Relaxed structures from a DFT study of the reaction Al(CH3)3(g) → Al(CH3)2* + CH3* (dissociative adsorption) at the two atoms of one dimer (bare Si and bare Si) on otherwise Cl-covered Si(001)-2×1

They can include metastable forms, forms that only their symmetry keeps from distorting, and reference structures, such as a clean host or a free molecule. Many lattices were held, and may come from another functional. Learned potentials proposed many of the starting structures, and made any amorphous part.

A slab (1 Al, 3 C, 14 Cl, 41 H and 112 Si atoms), relaxed in r2SCAN+rVV10 with the first 64 atoms held:
171
Lattice="15.3748 0 0 0 15.3748 0 0 0 27.5" pbc="T T F"
H 1.922 0.789 6
H 5.766 0.789 6
H 9.609 0.789 6
H 13.453 0.789 6
H 1.922 3.055 6
H 5.766 3.055 6
H 9.609 3.055 6
H 13.453 3.055 6
H 1.922 4.633 6
H 5.766 4.633 6
H 9.609 4.633 6
H 13.453 4.633 6
H 1.922 6.899 6
H 5.766 6.899 6
H 9.609 6.899 6
H 13.453 6.899 6
H 1.922 8.476 6
H 5.766 8.476 6
H 9.609 8.476 6
H 13.453 8.476 6
H 1.922 10.742 6
H 5.766 10.742 6
H 9.609 10.742 6
H 13.453 10.742 6
H 1.922 12.32 6
H 5.766 12.32 6
H 9.609 12.32 6
H 13.453 12.32 6
H 1.922 14.586 6
H 5.766 14.586 6
H 9.609 14.586 6
H 13.453 14.586 6
Si 1.922 1.922 6.968
Si 5.766 1.922 6.968
Si 9.609 1.922 6.968
Si 13.453 1.922 6.968
Si 1.922 5.766 6.968
Si 5.766 5.766 6.968
Si 9.609 5.766 6.968
Si 13.453 5.766 6.968
Si 1.922 9.609 6.968
Si 5.766 9.609 6.968
Si 9.609 9.609 6.968
Si 13.453 9.609 6.968
Si 1.922 13.453 6.968
Si 5.766 13.453 6.968
Si 9.609 13.453 6.968
Si 13.453 13.453 6.968
Si 0 1.922 8.327
Si 3.844 1.922 8.327
Si 7.687 1.922 8.327
Si 11.531 1.922 8.327
Si 0 5.766 8.327
Si 3.844 5.766 8.327
Si 7.687 5.766 8.327
Si 11.531 5.766 8.327
Si 0 9.609 8.327
Si 3.844 9.609 8.327
Si 7.687 9.609 8.327
Si 11.531 9.609 8.327
Si 0 13.453 8.327
Si 3.844 13.453 8.327
Si 7.687 13.453 8.327
Si 11.531 13.453 8.327
Si 3.874 0 9.682
Si 7.659 0 9.682
Si 11.563 0 9.682
Si 15.345 0 9.682
Si 3.877 3.843 9.681
Si 7.659 3.843 9.682
Si 11.559 3.843 9.682
Si 15.339 3.845 9.686
Si 3.876 7.687 9.682
Si 7.66 7.688 9.682
Si 11.561 7.687 9.682
Si 15.341 7.688 9.684
Si 3.875 11.531 9.683
Si 7.66 11.532 9.683
Si 11.562 11.533 9.681
Si 15.34 11.529 9.687
Si 9.611 0.002 10.96
Si 1.923 3.839 10.955
Si 9.61 3.849 10.962
Si 1.922 7.686 10.957
Si 9.611 7.689 10.961
Si 1.922 11.529 10.96
Si 9.613 11.531 10.96
Si 1.922 15.372 10.961
Si 5.766 0 11.113
Si 13.454 0 11.116
Si 5.768 3.845 11.116
Si 13.443 3.85 11.123
Si 5.767 7.685 11.114
Si 13.45 7.689 11.12
Si 5.768 11.528 11.115
Si 13.447 11.525 11.124
Si 1.923 1.92 12.281
Si 9.611 1.925 12.279
Si 1.925 5.76 12.273
Si 9.612 5.769 12.282
Si 1.924 9.606 12.281
Si 9.626 9.612 12.279
Si 1.922 13.45 12.283
Si 9.612 13.455 12.278
Si 5.769 1.922 12.51
Si 13.453 1.922 12.511
Si 5.781 5.765 12.514
Si 13.428 5.774 12.524
Si 5.779 9.605 12.511
Si 13.431 9.604 12.528
Si 5.766 13.453 12.507
Si 13.453 13.452 12.513
Si 0.087 5.754 13.741
Si 7.802 9.582 13.748
Si 0.094 1.917 13.762
Si 3.754 1.919 13.759
Si 7.784 1.924 13.762
Si 11.439 1.926 13.76
Si 3.758 5.76 13.753
Si 7.797 5.794 13.767
Si 11.411 5.822 13.788
Si 0.087 9.607 13.754
Si 3.759 9.607 13.757
Si 11.418 9.566 13.797
Si 0.094 13.449 13.764
Si 3.753 13.451 13.76
Si 7.779 13.458 13.756
Si 11.439 13.457 13.763
Si 10.828 3.864 14.948
Si 0.715 7.673 14.938
Si 8.39 11.521 14.938
Si 10.805 11.525 14.949
Si 8.4 0.001 14.972
Si 10.818 0.005 14.972
Si 0.714 3.842 14.966
Si 3.132 3.842 14.967
Si 8.406 3.855 14.957
Si 3.125 7.682 14.955
Si 8.393 7.694 15.037
Si 0.714 11.523 14.97
Si 3.133 11.526 14.969
Si 0.715 15.372 14.975
Si 3.134 15.373 14.971
Si 10.824 7.694 15.129
H 6.491 7.896 16.599
C 7.566 7.738 16.723
Cl 3.848 0 16.902
Cl 11.523 0.009 16.907
Cl 0.021 3.841 16.908
Cl 3.833 3.843 16.904
Cl 7.694 3.844 16.901
Cl 11.588 3.887 16.877
Cl 0.032 7.622 16.883
Cl 3.763 7.677 16.92
Cl 0.005 11.511 16.906
Cl 3.843 11.523 16.903
Cl 7.688 11.509 16.885
Cl 11.44 11.531 16.919
Cl 0.014 15.373 16.911
Cl 7.704 15.373 16.911
H 7.714 6.802 17.264
H 7.955 8.563 17.325
Al 11.37 7.616 17.568
H 13.29 9.373 17.84
H 9.597 5.779 18.137
C 12.693 8.714 18.469
C 10.187 6.528 18.667
H 13.376 8.079 19.047
H 9.492 7.181 19.21
H 12.157 9.335 19.199
H 10.781 6.005 19.427

A slab (1 Al, 3 C, 14 Cl, 41 H and 112 Si atoms), relaxed in r2SCAN+rVV10 with the first 64 atoms held:
171
Lattice="15.3748 0 0 0 15.3748 0 0 0 27.5" pbc="T T F"
H 1.922 0.789 6
H 5.766 0.789 6
H 9.609 0.789 6
H 13.453 0.789 6
H 1.922 3.055 6
H 5.766 3.055 6
H 9.609 3.055 6
H 13.453 3.055 6
H 1.922 4.633 6
H 5.766 4.633 6
H 9.609 4.633 6
H 13.453 4.633 6
H 1.922 6.899 6
H 5.766 6.899 6
H 9.609 6.899 6
H 13.453 6.899 6
H 1.922 8.476 6
H 5.766 8.476 6
H 9.609 8.476 6
H 13.453 8.476 6
H 1.922 10.742 6
H 5.766 10.742 6
H 9.609 10.742 6
H 13.453 10.742 6
H 1.922 12.32 6
H 5.766 12.32 6
H 9.609 12.32 6
H 13.453 12.32 6
H 1.922 14.586 6
H 5.766 14.586 6
H 9.609 14.586 6
H 13.453 14.586 6
Si 1.922 1.922 6.968
Si 5.766 1.922 6.968
Si 9.609 1.922 6.968
Si 13.453 1.922 6.968
Si 1.922 5.766 6.968
Si 5.766 5.766 6.968
Si 9.609 5.766 6.968
Si 13.453 5.766 6.968
Si 1.922 9.609 6.968
Si 5.766 9.609 6.968
Si 9.609 9.609 6.968
Si 13.453 9.609 6.968
Si 1.922 13.453 6.968
Si 5.766 13.453 6.968
Si 9.609 13.453 6.968
Si 13.453 13.453 6.968
Si 0 1.922 8.327
Si 3.844 1.922 8.327
Si 7.687 1.922 8.327
Si 11.531 1.922 8.327
Si 0 5.766 8.327
Si 3.844 5.766 8.327
Si 7.687 5.766 8.327
Si 11.531 5.766 8.327
Si 0 9.609 8.327
Si 3.844 9.609 8.327
Si 7.687 9.609 8.327
Si 11.531 9.609 8.327
Si 0 13.453 8.327
Si 3.844 13.453 8.327
Si 7.687 13.453 8.327
Si 11.531 13.453 8.327
Si 3.874 -0.001 9.682
Si 7.656 0 9.682
Si 11.561 0 9.682
Si 15.344 0 9.683
Si 3.88 3.845 9.685
Si 7.659 3.843 9.682
Si 11.56 3.843 9.681
Si 15.342 3.843 9.682
Si 3.876 7.688 9.684
Si 7.657 7.687 9.682
Si 11.559 7.688 9.682
Si 15.342 7.687 9.682
Si 3.878 11.529 9.687
Si 7.656 11.533 9.682
Si 11.558 11.532 9.683
Si 15.343 11.531 9.683
Si 9.609 0.001 10.96
Si 1.922 3.839 10.955
Si 9.609 3.847 10.961
Si 1.921 7.686 10.957
Si 9.608 7.689 10.961
Si 1.922 11.53 10.961
Si 9.605 11.53 10.96
Si 1.922 15.373 10.961
Si 5.764 0 11.115
Si 13.452 0 11.115
Si 5.773 3.85 11.123
Si 13.449 3.845 11.115
Si 5.767 7.688 11.119
Si 13.45 7.686 11.114
Si 5.771 11.525 11.124
Si 13.45 11.529 11.114
Si 1.922 1.92 12.281
Si 9.609 1.924 12.278
Si 1.92 5.76 12.272
Si 9.609 5.768 12.28
Si 1.921 9.607 12.282
Si 9.594 9.611 12.279
Si 1.922 13.45 12.284
Si 9.608 13.454 12.279
Si 5.763 1.922 12.511
Si 13.448 1.923 12.51
Si 5.789 5.773 12.524
Si 13.435 5.765 12.512
Si 5.787 9.602 12.528
Si 13.438 9.607 12.51
Si 5.766 13.452 12.512
Si 13.453 13.453 12.509
Si 0.083 5.76 13.747
Si 3.755 5.753 13.745
Si 11.416 9.583 13.748
Si 0.089 1.919 13.756
Si 3.749 1.918 13.765
Si 7.778 1.924 13.757
Si 11.434 1.925 13.764
Si 7.808 5.821 13.783
Si 11.421 5.794 13.769
Si 0.083 9.609 13.756
Si 3.758 9.605 13.756
Si 7.801 9.564 13.795
Si 3.751 13.45 13.764
Si 0.091 13.45 13.763
Si 7.78 13.456 13.762
Si 11.44 13.458 13.758
Si 8.383 3.863 14.943
Si 3.122 7.673 14.94
Si 8.41 11.523 14.948
Si 10.825 11.522 14.94
Si 0.708 -0.001 14.972
Si 8.398 0.005 14.972
Si 10.816 0.002 14.973
Si 0.703 3.843 14.962
Si 3.121 3.842 14.97
Si 10.807 3.855 14.958
Si 0.713 7.682 14.951
Si 10.827 7.696 15.037
Si 0.712 11.526 14.972
Si 3.132 11.523 14.969
Si 3.126 15.371 14.975
Si 8.396 7.692 15.127
H 12.733 7.906 16.592
C 11.66 7.743 16.721
Cl 0.002 0.003 16.906
Cl 7.695 0.01 16.908
Cl 11.516 0 16.91
Cl 3.801 3.839 16.916
Cl 11.506 3.844 16.906
Cl 15.362 3.847 16.893
Cl 7.609 3.886 16.868
Cl 3.788 7.617 16.891
Cl 0.079 7.675 16.917
Cl 0.014 11.523 16.91
Cl 3.844 11.513 16.904
Cl 7.768 11.522 16.915
Cl 11.523 11.513 16.888
Cl 3.823 15.368 16.913
H 11.518 6.806 17.263
H 11.269 8.567 17.325
Al 7.85 7.596 17.561
H 5.906 9.321 17.821
H 9.638 5.77 18.115
C 6.522 8.688 18.46
C 9.038 6.506 18.651
H 5.859 8.058 19.064
H 9.724 7.162 19.203
H 7.058 9.34 19.163
H 8.449 5.968 19.403

A slab (1 Al, 3 C, 14 Cl, 41 H and 112 Si atoms), relaxed in r2SCAN+rVV10 with the first 64 atoms held:
171
Lattice="15.3748 0 0 0 15.3748 0 0 0 27.5" pbc="T T F"
H 1.922 0.789 6
H 5.766 0.789 6
H 9.609 0.789 6
H 13.453 0.789 6
H 1.922 3.055 6
H 5.766 3.055 6
H 9.609 3.055 6
H 13.453 3.055 6
H 1.922 4.633 6
H 5.766 4.633 6
H 9.609 4.633 6
H 13.453 4.633 6
H 1.922 6.899 6
H 5.766 6.899 6
H 9.609 6.899 6
H 13.453 6.899 6
H 1.922 8.476 6
H 5.766 8.476 6
H 9.609 8.476 6
H 13.453 8.476 6
H 1.922 10.742 6
H 5.766 10.742 6
H 9.609 10.742 6
H 13.453 10.742 6
H 1.922 12.32 6
H 5.766 12.32 6
H 9.609 12.32 6
H 13.453 12.32 6
H 1.922 14.586 6
H 5.766 14.586 6
H 9.609 14.586 6
H 13.453 14.586 6
Si 1.922 1.922 6.968
Si 5.766 1.922 6.968
Si 9.609 1.922 6.968
Si 13.453 1.922 6.968
Si 1.922 5.766 6.968
Si 5.766 5.766 6.968
Si 9.609 5.766 6.968
Si 13.453 5.766 6.968
Si 1.922 9.609 6.968
Si 5.766 9.609 6.968
Si 9.609 9.609 6.968
Si 13.453 9.609 6.968
Si 1.922 13.453 6.968
Si 5.766 13.453 6.968
Si 9.609 13.453 6.968
Si 13.453 13.453 6.968
Si 0 1.922 8.327
Si 3.844 1.922 8.327
Si 7.687 1.922 8.327
Si 11.531 1.922 8.327
Si 0 5.766 8.327
Si 3.844 5.766 8.327
Si 7.687 5.766 8.327
Si 11.531 5.766 8.327
Si 0 9.609 8.327
Si 3.844 9.609 8.327
Si 7.687 9.609 8.327
Si 11.531 9.609 8.327
Si 0 13.453 8.327
Si 3.844 13.453 8.327
Si 7.687 13.453 8.327
Si 11.531 13.453 8.327
Si 3.873 0 9.682
Si 7.656 0 9.682
Si 11.56 0 9.681
Si 15.343 0 9.682
Si 3.875 3.844 9.683
Si 7.659 3.843 9.683
Si 11.561 3.842 9.681
Si 15.339 3.845 9.686
Si 3.876 7.688 9.682
Si 7.659 7.687 9.683
Si 11.56 7.688 9.682
Si 15.341 7.687 9.684
Si 3.877 11.531 9.681
Si 7.658 11.531 9.683
Si 11.558 11.532 9.682
Si 15.338 11.53 9.685
Si 1.921 0 10.961
Si 9.608 -0.001 10.96
Si 1.921 3.843 10.96
Si 9.612 3.846 10.961
Si 1.922 7.687 10.957
Si 9.61 7.686 10.963
Si 1.922 11.535 10.953
Si 9.609 11.525 10.964
Si 13.451 0 11.114
Si 5.767 3.846 11.116
Si 13.446 3.849 11.123
Si 5.767 7.689 11.115
Si 13.45 7.685 11.118
Si 5.768 11.528 11.116
Si 13.443 11.525 11.122
Si 5.764 15.373 11.115
Si 1.919 1.923 12.282
Si 9.608 1.922 12.277
Si 1.923 5.766 12.28
Si 9.623 5.764 12.282
Si 1.926 9.614 12.271
Si 9.611 9.605 12.285
Si 1.921 13.453 12.28
Si 9.608 13.451 12.279
Si 5.761 1.921 12.508
Si 13.448 1.922 12.511
Si 5.78 5.768 12.512
Si 13.43 5.771 12.527
Si 5.783 9.608 12.516
Si 13.428 9.601 12.522
Si 5.765 13.451 12.511
Si 13.45 13.453 12.51
Si 0.088 9.618 13.738
Si 0.088 1.923 13.761
Si 3.748 1.921 13.763
Si 7.775 1.919 13.754
Si 11.434 1.92 13.762
Si 0.085 5.767 13.753
Si 3.759 5.762 13.756
Si 7.801 5.794 13.754
Si 11.419 5.81 13.797
Si 3.758 9.614 13.751
Si 7.798 9.578 13.774
Si 11.413 9.554 13.787
Si 7.78 13.448 13.761
Si 0.09 13.454 13.759
Si 3.749 13.453 13.761
Si 11.437 13.452 13.76
Si 8.389 3.852 14.94
Si 10.804 3.851 14.949
Si 0.719 7.699 14.936
Si 3.128 7.69 14.95
Si 10.829 11.513 14.946
Si 0.708 0 14.972
Si 3.126 -0.001 14.973
Si 8.392 -0.001 14.967
Si 0.708 3.849 14.967
Si 3.127 3.846 14.97
Si 8.4 7.679 15.045
Si 0.71 11.529 14.964
Si 3.129 11.529 14.968
Si 8.407 11.519 14.959
Si 10.81 15.372 14.972
Si 10.831 7.682 15.132
H 6.52 7.484 16.64
C 7.599 7.631 16.744
Cl 0.007 -0.001 16.908
Cl 3.822 -0.001 16.911
Cl 7.675 0.001 16.898
Cl 11.441 3.847 16.917
Cl 3.826 3.851 16.907
Cl 7.69 3.858 16.888
Cl 15.368 3.857 16.901
Cl 3.776 7.696 16.912
Cl 0.043 7.753 16.883
Cl 0.007 11.529 16.902
Cl 3.829 11.526 16.906
Cl 7.707 11.525 16.906
Cl 11.589 11.49 16.875
Cl 11.511 15.373 16.909
H 7.994 6.799 17.332
H 7.767 8.563 17.287
Al 11.392 7.751 17.569
H 13.315 5.996 17.835
H 9.615 9.585 18.164
C 12.715 6.649 18.469
C 10.226 8.844 18.682
H 13.395 7.281 19.052
H 12.177 6.021 19.19
H 9.553 8.188 19.25
H 10.836 9.377 19.42

A slab (1 Al, 3 C, 14 Cl, 41 H and 112 Si atoms), relaxed in r2SCAN+rVV10 with the first 64 atoms held:
171
Lattice="15.3748 0 0 0 15.3748 0 0 0 27.5" pbc="T T F"
H 1.922 0.789 6
H 5.766 0.789 6
H 9.609 0.789 6
H 13.453 0.789 6
H 1.922 3.055 6
H 5.766 3.055 6
H 9.609 3.055 6
H 13.453 3.055 6
H 1.922 4.633 6
H 5.766 4.633 6
H 9.609 4.633 6
H 13.453 4.633 6
H 1.922 6.899 6
H 5.766 6.899 6
H 9.609 6.899 6
H 13.453 6.899 6
H 1.922 8.476 6
H 5.766 8.476 6
H 9.609 8.476 6
H 13.453 8.476 6
H 1.922 10.742 6
H 5.766 10.742 6
H 9.609 10.742 6
H 13.453 10.742 6
H 1.922 12.32 6
H 5.766 12.32 6
H 9.609 12.32 6
H 13.453 12.32 6
H 1.922 14.586 6
H 5.766 14.586 6
H 9.609 14.586 6
H 13.453 14.586 6
Si 1.922 1.922 6.968
Si 5.766 1.922 6.968
Si 9.609 1.922 6.968
Si 13.453 1.922 6.968
Si 1.922 5.766 6.968
Si 5.766 5.766 6.968
Si 9.609 5.766 6.968
Si 13.453 5.766 6.968
Si 1.922 9.609 6.968
Si 5.766 9.609 6.968
Si 9.609 9.609 6.968
Si 13.453 9.609 6.968
Si 1.922 13.453 6.968
Si 5.766 13.453 6.968
Si 9.609 13.453 6.968
Si 13.453 13.453 6.968
Si 0 1.922 8.327
Si 3.844 1.922 8.327
Si 7.687 1.922 8.327
Si 11.531 1.922 8.327
Si 0 5.766 8.327
Si 3.844 5.766 8.327
Si 7.687 5.766 8.327
Si 11.531 5.766 8.327
Si 0 9.609 8.327
Si 3.844 9.609 8.327
Si 7.687 9.609 8.327
Si 11.531 9.609 8.327
Si 0 13.453 8.327
Si 3.844 13.453 8.327
Si 7.687 13.453 8.327
Si 11.531 13.453 8.327
Si 3.875 -0.001 9.682
Si 7.659 0 9.682
Si 11.562 0 9.682
Si 15.345 0 9.682
Si 3.875 3.844 9.683
Si 7.659 3.843 9.682
Si 11.561 3.842 9.682
Si 15.34 3.845 9.686
Si 3.876 7.688 9.682
Si 7.659 7.687 9.682
Si 11.561 7.688 9.682
Si 15.341 7.687 9.684
Si 3.878 11.531 9.681
Si 7.66 11.532 9.682
Si 11.559 11.532 9.683
Si 15.339 11.529 9.685
Si 1.923 0 10.96
Si 9.611 -0.001 10.961
Si 1.921 3.843 10.959
Si 9.612 3.846 10.96
Si 1.922 7.686 10.957
Si 9.61 7.688 10.961
Si 1.923 11.533 10.954
Si 9.61 11.528 10.964
Si 13.455 0 11.115
Si 5.768 3.846 11.114
Si 13.446 3.849 11.123
Si 5.767 7.69 11.114
Si 13.451 7.686 11.119
Si 5.77 11.529 11.116
Si 13.444 11.525 11.123
Si 5.767 15.373 11.114
Si 1.922 1.922 12.282
Si 9.611 1.922 12.278
Si 1.922 5.765 12.28
Si 9.624 5.765 12.278
Si 1.926 9.612 12.271
Si 9.612 9.607 12.284
Si 1.924 13.452 12.279
Si 9.612 13.452 12.281
Si 5.766 1.921 12.506
Si 13.454 1.922 12.512
Si 5.779 5.769 12.51
Si 13.431 5.771 12.527
Si 5.784 9.609 12.515
Si 13.429 9.601 12.524
Si 5.772 13.451 12.511
Si 13.456 13.453 12.51
Si 7.801 5.794 13.747
Si 0.089 9.619 13.74
Si 3.759 9.613 13.75
Si 0.094 1.922 13.764
Si 3.754 1.923 13.759
Si 7.779 1.918 13.755
Si 11.439 1.92 13.761
Si 0.085 5.766 13.754
Si 3.759 5.764 13.755
Si 11.417 5.811 13.794
Si 7.799 9.583 13.771
Si 11.413 9.553 13.787
Si 0.096 13.455 13.761
Si 3.755 13.454 13.757
Si 7.786 13.451 13.767
Si 11.443 13.452 13.76
Si 8.39 3.855 14.937
Si 10.805 3.852 14.946
Si 0.717 7.699 14.938
Si 10.834 11.513 14.946
Si 0.719 0.001 14.975
Si 3.137 0 14.969
Si 8.402 0.001 14.974
Si 0.712 3.849 14.969
Si 3.132 3.846 14.969
Si 3.127 7.69 14.951
Si 8.394 7.681 15.039
Si 0.717 11.53 14.966
Si 3.135 11.53 14.964
Si 8.412 11.521 14.962
Si 10.82 15.373 14.972
Si 10.825 7.68 15.128
H 6.494 7.47 16.603
C 7.568 7.635 16.725
Cl 3.849 -0.001 16.9
Cl 7.705 0.008 16.912
Cl 0.001 3.858 16.904
Cl 3.84 3.85 16.904
Cl 7.693 3.868 16.885
Cl 11.439 3.853 16.915
Cl 3.766 7.692 16.916
Cl 0.042 7.752 16.886
Cl 0.021 11.53 16.907
Cl 3.853 11.526 16.895
Cl 7.721 11.529 16.913
Cl 11.596 11.49 16.875
Cl 0.026 15.372 16.913
Cl 11.528 15.371 16.906
H 7.964 6.814 17.329
H 7.712 8.574 17.264
Al 11.376 7.752 17.566
H 13.3 6.001 17.838
H 9.592 9.581 18.138
C 12.7 6.655 18.47
C 10.196 8.841 18.665
H 13.379 7.289 19.051
H 12.164 6.027 19.195
H 9.514 8.184 19.222
H 10.794 9.374 19.413
